Relaxed structures from a DFT study of interstitial O near the interface of amorphous Al2O3 on amorphous InGaZnO4

They can include metastable forms and reference structures, such as a clean host or a free molecule. Learned potentials proposed many of the starting structures, and made any amorphous part.

A periodic cell (Al52Ga20In20O159Zn20), relaxed in r2SCAN:
271
Lattice="11 0 0 0 11 0 0 0 25.6374" pbc="T T T"
O 7.579 9.483 0.223
O 0.284 9.914 0.233
Ga 8.298 3.76 0.32
In 2.57 3.949 0.497
Zn 6.945 0.256 0.671
Zn 3.557 0.539 0.683
O 5.709 7.189 0.665
Ga 5.691 5.301 1.085
O 8.966 5.333 1.107
In 3.578 7.513 1.079
O 1.389 7.716 1.13
In 9.416 9.086 1.058
O 5.847 3.227 1.176
In 10.948 6.141 1.178
O 3.837 5.388 1.31
O 3.082 2.202 1.639
O 9.081 2.664 1.61
Zn 10.985 2.887 1.64
O 3.349 9.803 1.585
O 0.406 0.965 1.74
Zn 1.47 9.638 1.839
O 0.93 4.465 2.18
O 5.824 0.279 2.337
O 9.648 7.541 2.543
O 8.808 10.59 2.473
Ga 5.807 2.108 2.571
O 6.393 5.548 2.872
Zn 8.448 5.81 2.972
Ga 10.381 0.294 3.099
O 4.298 7.691 3.091
Ga 2.848 2.016 3.436
Zn 8.858 2.866 3.516
O 0.412 9.719 3.501
In 4.283 9.869 3.481
O 1.055 6.709 3.706
O 7.168 2.07 3.821
O 4.601 2.669 3.889
Zn 4.996 4.68 3.988
Ga 1.338 4.864 3.973
Ga 10.739 7.975 3.982
O 2.907 0.343 4.137
In 7.394 10.905 4.137
O 9.353 4.54 4.265
Zn 2.877 7.11 4.277
In 6.034 7.311 4.301
O 1.635 2.995 4.361
O 6.038 9.376 4.447
O 10.106 1.454 4.497
O 3.207 5.178 4.559
O 7.931 6.882 5.009
Zn 1.614 10.181 5.044
O 2.967 8.823 5.136
Ga 5.722 2.399 5.503
O 6.181 4.207 5.535
O 8.773 10.047 5.499
Zn 0.117 2.939 5.66
O 10.659 8.11 5.784
O 6.595 0.869 5.941
O 0.847 4.893 5.894
In 8.276 4.972 5.975
O 5.059 6.813 6.131
In 2.789 4.025 6.369
In 9.771 0.53 6.515
O 4.14 2.303 6.573
In 8.671 8.221 6.613
Zn 0.289 6.515 6.745
O 0.826 10.729 6.733
In 3.873 8.277 6.949
O 9.713 2.619 7.029
Zn 2.732 0.915 7.11
O 1.488 2.505 7.168
O 4.141 10.386 7.312
Zn 5.647 5.387 7.387
O 9.406 6.281 7.391
O 1.742 7.658 7.618
In 6.36 10.805 7.676
O 7.424 4.425 7.81
O 7.029 8.79 7.805
Ga 0.802 9.268 7.896
O 3.992 4.494 8.005
O 8.438 0.391 8.174
In 8.087 2.542 8.521
Ga 4.422 2.706 8.524
O 6.08 1.857 8.623
O 10.116 9.018 8.642
In 0.252 3.037 8.799
Zn 8.538 5.513 9.037
O 3.325 1.172 9.123
O 4.189 8.313 9.057
Ga 3.869 10.212 9.217
O 5.928 6.1 9.28
O 1.951 9.752 9.332
O 10.934 1.101 9.526
O 9.447 3.803 9.643
Zn 2.252 7.588 9.592
In 6.302 8.135 9.67
O 5.686 10.386 9.814
O 1.703 3.864 10.009
In 9.35 10.926 10.049
Zn 1.626 0.49 10.107
O 8.33 7.057 10.241
Ga 10.005 7.893 10.174
O 4.586 3.397 10.344
Ga 4.719 5.263 10.371
O 0.509 6.912 10.414
Zn 6.101 1.273 10.547
O 8.053 1.521 10.594
O 3.214 6.386 10.767
Ga 2.927 2.947 11.136
O 9.789 9.361 11.345
In 1.284 5.308 11.624
O 2.177 1.373 11.68
In 9.207 2.874 11.707
O 3.344 9.342 11.813
O 5.865 8.495 11.944
O 5.449 5.926 12.035
Zn 7.542 6.262 11.986
Ga 4.215 7.5 11.973
O 5.189 1.204 12.219
O 10.915 3.791 12.283
Zn 4.966 10.316 12.347
O 8.068 4.494 12.397
O 2.923 4.167 12.473
O 10.128 1.098 12.717
Ga 0.948 1.267 13.023
O 8.259 7.774 13.167
Ga 9.789 8.905 13.161
Ga 2.265 9.091 13.327
Zn 4.373 4.856 13.43
O 3.276 7.373 13.518
O 0.531 8.221 13.458
Ga 5.916 1.974 13.683
O 0.915 5.532 13.736
Ga 6.665 8.45 13.746
O 7.769 2.13 13.785
O 1.515 10.743 13.882
O 5.847 3.766 14.029
Al 0.086 4.015 14.07
Al 7.726 4.005 14.058
O 6.253 10.208 14.053
O 0.99 2.508 14.333
O 9.511 9.944 14.631
Al 0.683 6.942 14.7
In 9.345 1.083 14.763
O 9.442 3.764 14.828
O 7.388 5.508 15.027
O 9.903 6.649 15.14
O 3.093 9.245 15.12
O 5.736 7.628 15.218
O 4.136 5.69 15.317
Al 3.673 7.526 15.325
O 5.349 1.433 15.406
Al 1.948 10.49 15.617
Al 6.226 10.923 15.668
O 3.083 3.405 15.825
Al 5.801 5.655 15.84
O 2.038 6.792 15.8
Al 1.422 2.517 16.085
O 0.665 4.254 16.13
Al 2.47 5.053 16.063
Al 8.435 6.433 16.138
O 10.618 7.567 16.11
O 7.888 0.22 16.258
O 2.316 1.022 16.305
O 8.213 8.241 16.334
Al 9.782 9.196 16.259
Al 4.598 2.747 16.412
O 0.462 9.893 16.423
O 10.551 1.863 16.471
Al 9.841 3.565 16.653
O 5.727 4.103 16.826
O 5.542 9.769 16.791
Al 6.523 8.252 16.91
O 8.064 2.746 17.222
O 8.892 5.085 17.219
O 6.718 6.42 17.309
O 4.003 7.676 17.302
Al 7.275 4.227 17.658
O 2.768 10.197 17.75
Al 7.911 1.109 17.788
O 2.547 5.209 17.848
O 4.315 1.948 17.946
Al 4.215 9.324 17.858
O 1.55 2.576 18.071
Al 1.03 9.642 18.082
Al 2.665 1.073 18.159
Al 2.721 6.892 18.288
O 10.317 3.505 18.499
O 1.362 7.984 18.52
O 10.141 9.138 18.472
Al 1.162 4.313 18.605
O 6.489 0.522 18.658
Al 10.896 1.796 18.663
O 6.748 8.506 18.7
O 9.331 0.821 18.781
O 0.121 5.754 18.846
O 0.878 0.224 18.871
Al 7.203 6.792 19.136
Al 9.464 5.048 19.185
Al 10.694 7.449 19.203
O 7.447 4.745 19.336
O 8.943 6.84 19.281
Al 5.129 1.52 19.486
O 4.565 9.357 19.645
Al 9.486 10.305 19.664
Al 6.388 9.966 19.802
O 3.35 0.916 19.912
O 3.432 6.77 19.925
O 1.861 4.26 20.33
O 5.934 6.398 20.324
O 0.435 1.927 20.474
O 5.996 2.81 20.461
O 8.001 10.166 20.52
Al 0.977 0.213 20.739
Al 4.832 7.773 20.734
Al 6.145 4.635 20.788
O 5.58 0.358 20.892
O 9.763 4.732 20.921
O 0.107 7.497 20.944
O 2.077 9.772 20.855
Al 2.937 5.493 21.032
Al 3.764 10.49 20.954
O 10.456 10.356 21.087
Al 1.292 3.027 21.476
O 6.205 8.773 21.463
O 4.365 4.589 21.622
Al 6.602 1.669 21.831
Al 0.043 5.812 21.781
Al 1.659 8.181 21.754
O 3.613 8.239 22.01
O 1.809 6.294 22.137
Al 7.587 9.618 22.149
O 8.27 2.352 22.256
O 7.188 4.87 22.297
Al 8.88 4.213 22.382
O 2.682 2.476 22.506
O 1.001 0.465 22.552
O 0.414 3.992 22.633
O 3.868 10.945 22.766
Al 4.138 3.391 22.915
Al 10.607 10.24 22.881
O 6.983 0.107 23.016
O 9.057 9.087 23.003
O 5.61 2.422 23.127
O 9.779 5.964 23.066
Al 2.471 0.871 23.316
O 0.757 8.844 23.268
O 5.024 6.432 23.612
Al 4.146 7.903 23.636
Al 6.582 5.761 23.715
Al 5.347 10.829 23.75
Al 9.277 7.471 23.77
Al 8.714 1.741 23.879
O 9.998 0.539 24.193
O 9.312 3.562 24.211
O 7.58 7.168 24.2
Al 0.1 3.945 24.332
O 5.361 9.121 24.254
O 4.056 3.487 24.685
O 2.829 8.045 24.766
O 2.153 0.545 24.975
Al 5.713 2.657 25.021
Al 1.046 8.388 25.01
O 6.694 4.609 25.101
O 5.197 0.82 25.228
O 7.504 1.96 25.181
O 0.993 5.159 25.217
O 10.265 7.663 25.235
Al 6.56 8.225 25.21
O 0.583 2.583 25.343
Al 0.445 0.748 25.506

A periodic cell (Al52Ga20In20O159Zn20), relaxed in r2SCAN:
271
Lattice="11 0 0 0 11 0 0 0 25.6374" pbc="T T T"
O 7.592 9.487 0.244
Ga 8.299 3.745 0.335
O 0.293 9.926 0.259
In 2.579 3.953 0.505
Zn 6.936 0.251 0.681
Zn 3.572 0.539 0.691
O 5.722 7.188 0.671
Ga 5.705 5.301 1.094
O 8.983 5.322 1.097
In 3.593 7.515 1.091
O 1.406 7.722 1.14
In 9.428 9.1 1.089
O 5.872 3.226 1.187
In 10.961 6.146 1.173
O 3.851 5.388 1.323
O 3.103 2.207 1.636
O 9.082 2.652 1.626
O 3.371 9.801 1.588
Zn 10.985 2.892 1.661
O 0.418 0.973 1.767
Zn 1.496 9.649 1.847
O 0.938 4.47 2.178
O 5.819 0.286 2.332
O 9.671 7.528 2.543
O 8.829 10.579 2.528
Ga 5.824 2.107 2.583
O 6.416 5.549 2.876
Zn 8.468 5.798 2.961
Ga 10.403 0.301 3.136
O 4.34 7.698 3.094
Ga 2.872 2.023 3.431
Zn 8.873 2.846 3.537
O 0.433 9.716 3.496
In 4.33 9.882 3.473
O 1.102 6.71 3.699
O 7.175 2.061 3.841
O 4.619 2.681 3.894
Zn 5.013 4.693 3.992
Ga 1.358 4.864 3.967
Ga 10.778 7.963 3.968
O 2.948 0.353 4.135
In 7.451 10.925 4.212
O 1.646 2.993 4.341
O 9.359 4.536 4.257
Zn 2.919 7.114 4.286
In 6.079 7.33 4.297
O 10.106 1.447 4.537
O 6.084 9.396 4.451
O 3.223 5.177 4.567
O 7.967 6.902 5.013
Zn 1.648 10.181 5.008
O 3.014 8.839 5.122
Ga 5.728 2.407 5.515
O 6.189 4.214 5.541
Zn 0.116 2.904 5.63
O 8.812 10.091 5.598
O 10.704 8.108 5.761
O 0.843 4.875 5.877
O 6.63 0.906 5.993
In 8.289 4.987 5.963
O 5.079 6.804 6.107
In 2.786 4.032 6.367
O 4.131 2.317 6.567
In 8.723 8.238 6.64
In 9.819 0.513 6.688
Zn 0.309 6.505 6.72
O 0.895 10.736 6.706
In 3.933 8.291 6.929
O 9.709 2.624 7.044
Zn 2.742 0.898 7.063
O 1.491 2.504 7.14
O 4.185 10.388 7.32
Zn 5.649 5.374 7.362
O 9.43 6.263 7.367
O 1.809 7.628 7.553
In 6.392 10.828 7.721
O 7.425 4.445 7.802
O 6.997 8.796 7.756
Ga 0.84 9.225 7.798
O 3.988 4.501 8.028
O 8.432 0.402 8.322
O 10.129 8.936 8.424
In 8.058 2.571 8.51
Ga 4.363 2.699 8.531
O 6.033 1.889 8.62
In 0.242 3.054 8.745
Zn 8.545 5.534 9.012
O 3.298 1.152 9.092
O 4.19 8.309 9.055
Ga 3.861 10.205 9.214
O 5.899 6.099 9.263
O 1.937 9.725 9.29
O 10.918 1.071 9.354
Zn 2.233 7.597 9.536
O 9.481 3.866 9.616
In 6.293 8.142 9.609
O 1.719 3.872 9.941
O 5.662 10.397 9.873
Zn 1.598 0.499 10.001
Ga 9.967 7.949 10.001
O 8.289 7.124 10.146
In 9.345 0.188 10.339
Ga 4.647 5.257 10.288
O 0.441 6.926 10.283
O 4.498 3.386 10.384
Zn 6.021 1.381 10.54
O 7.951 1.739 10.58
O 3.132 6.362 10.727
Ga 2.836 2.957 11.181
O 9.739 9.361 11.22
In 1.206 5.325 11.466
O 2.106 1.343 11.629
In 9.153 3.066 11.668
O 3.383 9.32 11.762
Zn 7.434 6.425 11.871
Ga 4.184 7.481 11.932
O 5.329 5.903 11.989
O 5.901 8.421 11.952
O 5.103 1.19 12.194
O 0.059 3.571 12.175
O 7.897 4.635 12.191
Zn 5.052 10.283 12.227
O 10.03 0.956 12.418
O 2.728 4.128 12.581
Ga 0.824 1.19 12.912
Ga 9.788 8.928 13.021
O 8.288 7.775 13.185
Ga 2.292 9.126 13.27
Zn 4.254 4.89 13.396
O 0.534 8.296 13.354
O 7.725 2.214 13.451
O 0.586 5.638 13.466
O 3.233 7.355 13.479
Ga 5.871 2.005 13.605
Ga 6.673 8.44 13.773
O 1.502 10.744 13.846
Al 7.563 4.135 13.859
O 5.77 3.808 13.954
Al 0.238 3.982 13.955
O 6.278 10.207 14.027
O 9.429 4.168 14.256
O 0.534 2.249 14.378
Al 0.647 6.963 14.539
O 9.489 9.984 14.505
In 9.211 1.106 14.6
O 7.402 5.59 14.967
O 3.085 9.242 15.071
O 5.717 7.613 15.216
O 5.312 1.448 15.319
O 8.924 3.259 15.288
O 4.099 5.692 15.318
Al 3.608 7.512 15.301
O 10.189 7.223 15.488
Al 1.906 10.444 15.602
Al 6.179 10.935 15.637
O 1.941 6.761 15.678
O 3.027 3.359 15.761
O 0.688 4.254 15.816
Al 5.797 5.702 15.812
Al 9.826 8.966 15.944
Al 2.427 5.028 16.03
Al 8.65 6.444 15.962
Al 1.29 2.49 16.097
O 7.819 0.398 16.173
O 2.185 0.997 16.294
O 8.197 8.224 16.312
Al 4.571 2.751 16.358
O 0.435 9.66 16.353
O 10.563 1.884 16.737
O 5.731 4.093 16.732
O 5.541 9.746 16.767
Al 9.658 3.436 16.942
Al 6.525 8.21 16.919
O 8.897 5.116 17.16
O 3.936 7.664 17.268
O 6.63 6.373 17.361
O 7.998 2.792 17.539
Al 7.214 4.357 17.661
O 2.73 10.17 17.677
Al 7.89 1.088 17.821
O 2.468 5.212 17.808
Al 4.189 9.313 17.829
O 4.309 1.919 17.884
Al 2.632 1.063 18.13
O 1.57 2.627 18.08
Al 0.974 9.592 18.072
Al 2.723 6.868 18.321
O 6.463 0.468 18.645
Al 10.898 1.77 18.65
O 10.325 3.542 18.626
O 1.381 7.956 18.552
O 10.216 9.1 18.619
Al 1.171 4.311 18.714
O 6.748 8.495 18.699
O 0.895 0.21 18.846
O 9.315 0.779 18.808
O 0.122 5.761 18.918
Al 7.204 6.793 19.163
Al 9.457 5.083 19.286
O 8.947 6.856 19.347
Al 10.713 7.456 19.298
O 7.461 4.802 19.362
Al 5.124 1.512 19.451
O 4.546 9.341 19.627
Al 9.481 10.281 19.702
Al 6.377 9.95 19.805
O 3.358 0.903 19.868
O 3.446 6.728 19.937
O 5.993 2.812 20.442
O 1.895 4.253 20.386
O 5.935 6.407 20.361
O 0.468 1.919 20.464
O 7.987 10.144 20.533
Al 0.974 0.203 20.741
Al 4.824 7.771 20.742
Al 6.149 4.641 20.809
O 5.57 0.362 20.883
O 2.08 9.774 20.875
Al 3.767 10.499 20.942
O 9.767 4.741 21
O 0.122 7.483 21.03
Al 2.957 5.493 21.094
O 10.446 10.381 21.125
Al 1.31 2.995 21.509
O 6.181 8.785 21.469
O 4.387 4.584 21.654
Al 6.597 1.666 21.819
Al 1.671 8.187 21.801
Al 0.067 5.795 21.865
O 3.609 8.223 22.021
O 1.834 6.289 22.196
Al 7.582 9.606 22.161
O 8.265 2.346 22.262
O 7.189 4.867 22.32
Al 8.865 4.194 22.426
O 2.711 2.455 22.517
O 1.006 0.485 22.559
O 0.453 3.981 22.662
O 3.874 10.93 22.765
Al 4.153 3.379 22.934
Al 10.611 10.254 22.907
O 6.989 0.105 23.015
O 9.058 9.081 23.017
O 5.622 2.411 23.131
O 9.806 5.948 23.147
Al 2.482 0.855 23.327
O 0.772 8.871 23.3
O 5.027 6.434 23.628
Al 4.156 7.908 23.649
Al 6.584 5.765 23.733
Al 5.355 10.83 23.748
Al 9.286 7.474 23.799
Al 8.706 1.721 23.883
O 10.002 0.536 24.21
O 9.316 3.54 24.218
O 7.584 7.171 24.211
O 5.377 9.124 24.26
Al 0.1 3.945 24.354
O 4.072 3.485 24.699
O 2.842 8.06 24.779
O 2.159 0.543 24.988
Al 5.723 2.653 25.032
Al 1.058 8.405 25.034
O 6.704 4.606 25.109
O 5.201 0.819 25.226
O 7.507 1.952 25.191
O 1.008 5.16 25.223
Al 6.573 8.231 25.225
O 10.274 7.682 25.259
O 0.586 2.585 25.365
Al 0.455 0.755 25.53

A periodic cell (Al52Ga20In20O159Zn20, charge +1, net moment 1 μB), relaxed in r2SCAN:
271
Lattice="11 0 0 0 11 0 0 0 25.6374" pbc="T T T"
O 7.578 9.484 0.227
Ga 8.307 3.76 0.319
O 0.287 9.924 0.251
In 2.583 3.956 0.49
Zn 6.968 0.259 0.703
Zn 3.562 0.547 0.689
O 5.712 7.188 0.665
Ga 5.7 5.302 1.077
O 8.976 5.337 1.103
In 3.586 7.516 1.085
O 1.401 7.727 1.149
In 9.416 9.101 1.054
O 5.854 3.236 1.177
In 10.954 6.155 1.181
O 3.846 5.387 1.33
O 3.088 2.214 1.645
O 9.093 2.67 1.612
Zn 10.995 2.905 1.641
O 3.344 9.823 1.605
O 0.418 0.983 1.748
Zn 1.468 9.653 1.851
O 0.929 4.483 2.194
O 5.819 0.299 2.364
O 8.773 10.632 2.441
O 9.627 7.562 2.544
Ga 5.783 2.133 2.578
O 6.393 5.564 2.87
Zn 8.443 5.831 2.953
Ga 10.347 0.328 3.072
O 4.291 7.708 3.094
Ga 2.826 2.046 3.436
Zn 8.837 2.904 3.502
O 0.375 9.75 3.491
In 4.265 9.896 3.495
O 1.022 6.736 3.721
O 7.146 2.119 3.826
O 4.577 2.71 3.89
Zn 4.96 4.72 3.951
Ga 1.321 4.894 3.978
Ga 10.711 8.009 3.98
In 7.351 10.941 4.115
O 2.908 0.389 4.17
O 9.344 4.568 4.27
Zn 2.846 7.145 4.255
In 6.021 7.335 4.29
O 1.631 3.027 4.388
O 10.095 1.493 4.475
O 6.009 9.401 4.482
O 3.185 5.218 4.569
O 7.915 6.915 5.001
Zn 1.583 10.225 5.008
O 2.931 8.861 5.109
O 8.745 10.078 5.448
Ga 5.685 2.453 5.497
O 6.128 4.264 5.538
Zn 0.089 2.992 5.644
O 10.637 8.165 5.786
O 6.555 0.923 5.93
O 0.827 4.929 5.903
In 8.246 5.009 5.959
O 5.035 6.841 6.123
In 9.736 0.569 6.45
In 2.774 4.078 6.375
O 4.109 2.364 6.594
In 8.636 8.263 6.579
Zn 0.253 6.553 6.725
O 0.809 10.797 6.702
In 3.853 8.316 6.907
O 9.688 2.651 7.009
Zn 2.699 0.956 7.065
O 1.474 2.574 7.2
O 4.112 10.421 7.286
Zn 5.607 5.394 7.35
O 9.374 6.321 7.386
O 1.723 7.706 7.571
In 6.308 10.842 7.639
O 7.391 4.443 7.789
O 6.995 8.838 7.764
Ga 0.776 9.311 7.826
O 8.389 0.433 8.097
O 3.941 4.53 8.081
In 8.028 2.562 8.486
Ga 4.347 2.714 8.566
O 10.077 9.086 8.569
O 6.015 1.898 8.655
In 0.166 3.043 8.753
Zn 8.497 5.525 9.015
O 4.152 8.344 9.03
O 3.272 1.175 9.106
O 5.893 6.129 9.241
Ga 3.832 10.247 9.184
O 1.91 9.783 9.302
O 10.894 1.132 9.527
Zn 2.232 7.677 9.536
O 9.401 3.815 9.623
In 6.265 8.17 9.608
O 5.652 10.394 9.796
In 9.309 10.922 9.935
Zn 1.592 0.534 10.077
Ga 9.956 7.932 10.066
O 1.558 3.805 10.152
O 8.284 7.118 10.162
Ga 4.648 5.282 10.27
O 0.464 6.962 10.289
O 4.433 3.428 10.406
Zn 6.089 1.254 10.548
O 8.03 1.501 10.53
O 3.143 6.407 10.715
Ga 2.86 2.949 11.304
O 9.759 9.382 11.26
In 1.295 5.484 11.537
O 2.12 1.338 11.712
In 9.142 2.864 11.672
O 3.356 9.32 11.807
Zn 7.469 6.353 11.87
Ga 4.209 7.513 11.935
O 5.888 8.477 11.931
O 5.362 5.93 11.963
O 0.017 3.736 12.084
O 7.923 4.539 12.133
O 5.076 1.213 12.169
Zn 4.984 10.307 12.332
O 2.731 4.201 12.625
O 10.076 1.101 12.702
Ga 9.785 8.912 13.049
Ga 0.894 1.125 13.051
O 8.284 7.75 13.157
Ga 2.289 9.078 13.322
O 7.663 2.189 13.448
Zn 4.274 4.972 13.413
O 0.534 8.26 13.38
O 0.612 5.656 13.514
O 3.267 7.294 13.482
Ga 5.816 2.04 13.598
Ga 6.683 8.438 13.745
Al 7.594 4.096 13.822
O 5.776 3.851 13.942
O 1.524 10.68 13.942
Al 0.366 4.003 13.993
O 6.249 10.201 14.024
O 9.523 4.025 14.099
O 0.953 2.4 14.32
O 9.487 9.933 14.539
In 9.121 1.042 14.63
Al 0.641 6.966 14.615
O 7.484 5.547 14.94
O 3.145 9.199 15.077
O 9.012 3.231 15.211
O 5.753 7.589 15.191
O 5.292 1.454 15.308
Al 3.662 7.482 15.321
O 4.143 5.682 15.36
O 10.189 7.201 15.554
Al 6.141 10.93 15.635
O 1.976 6.75 15.699
Al 1.988 10.396 15.693
O 3.065 3.388 15.821
Al 5.862 5.654 15.783
O 0.654 4.255 15.896
Al 8.624 6.454 16.035
Al 9.848 8.952 15.994
Al 1.394 2.479 16.1
Al 2.463 5.038 16.086
O 7.785 0.362 16.173
O 2.284 0.983 16.308
O 8.205 8.248 16.325
Al 4.598 2.747 16.392
O 0.475 9.62 16.371
O 10.647 1.851 16.654
O 5.796 4.063 16.725
O 5.535 9.732 16.765
Al 9.806 3.456 16.858
Al 6.534 8.208 16.909
O 8.949 5.08 17.15
O 6.722 6.365 17.302
O 3.979 7.632 17.29
O 8.097 2.75 17.447
Al 7.295 4.285 17.638
O 2.745 10.121 17.651
Al 7.915 1.068 17.811
O 2.501 5.2 17.85
O 4.35 1.908 17.908
Al 4.213 9.282 17.852
Al 2.67 1.045 18.147
O 1.611 2.603 18.083
Al 0.992 9.557 18.093
Al 2.759 6.854 18.356
Al 10.932 1.741 18.619
O 10.37 3.506 18.591
O 1.407 7.928 18.575
O 10.231 9.07 18.61
O 6.494 0.453 18.65
Al 1.197 4.283 18.729
O 6.749 8.467 18.692
O 0.931 0.188 18.836
O 9.355 0.742 18.765
O 0.145 5.73 18.925
Al 7.226 6.762 19.14
O 7.487 4.757 19.333
Al 9.482 5.044 19.266
O 8.967 6.822 19.317
Al 10.728 7.423 19.299
Al 5.153 1.483 19.469
O 4.564 9.318 19.637
Al 9.498 10.258 19.693
Al 6.396 9.925 19.809
O 3.387 0.863 19.87
O 3.475 6.71 19.965
O 5.961 6.375 20.337
O 0.487 1.902 20.447
O 6.017 2.785 20.449
O 1.911 4.233 20.399
O 8.006 10.127 20.529
Al 0.99 0.19 20.736
Al 6.168 4.613 20.798
Al 4.856 7.742 20.756
O 5.594 0.332 20.891
O 2.086 9.756 20.869
O 9.78 4.715 20.986
O 0.127 7.463 21.03
Al 3.782 10.46 20.959
Al 2.974 5.471 21.11
O 10.462 10.366 21.114
Al 1.313 2.973 21.511
O 6.213 8.754 21.466
O 4.409 4.562 21.653
Al 6.616 1.643 21.828
Al 1.678 8.173 21.799
Al 0.079 5.776 21.857
O 3.628 8.236 22.017
O 1.848 6.281 22.198
Al 7.599 9.595 22.163
O 8.278 2.334 22.266
O 7.2 4.854 22.31
Al 8.877 4.182 22.419
O 2.72 2.441 22.514
O 1.014 0.478 22.552
O 0.46 3.97 22.66
O 3.887 10.923 22.771
Al 4.165 3.356 22.928
Al 10.621 10.245 22.899
O 7.005 0.091 23.024
O 9.075 9.072 23.015
O 5.629 2.383 23.137
O 9.812 5.931 23.137
Al 2.49 0.843 23.323
O 0.783 8.864 23.296
O 5.035 6.436 23.611
Al 4.158 7.908 23.647
Al 6.59 5.759 23.717
Al 9.293 7.459 23.788
Al 5.366 10.83 23.762
Al 8.712 1.715 23.889
O 10.012 0.534 24.206
O 9.322 3.538 24.22
O 7.59 7.164 24.203
O 5.374 9.121 24.257
Al 0.105 3.951 24.35
O 4.079 3.48 24.693
O 2.842 8.052 24.779
O 2.161 0.537 24.983
Al 5.728 2.643 25.032
Al 1.059 8.402 25.031
O 6.709 4.609 25.102
O 5.21 0.812 25.248
O 7.513 1.952 25.197
O 1.004 5.164 25.232
Al 6.569 8.222 25.212
O 10.279 7.672 25.252
O 0.602 2.59 25.355
Al 0.456 0.757 25.514
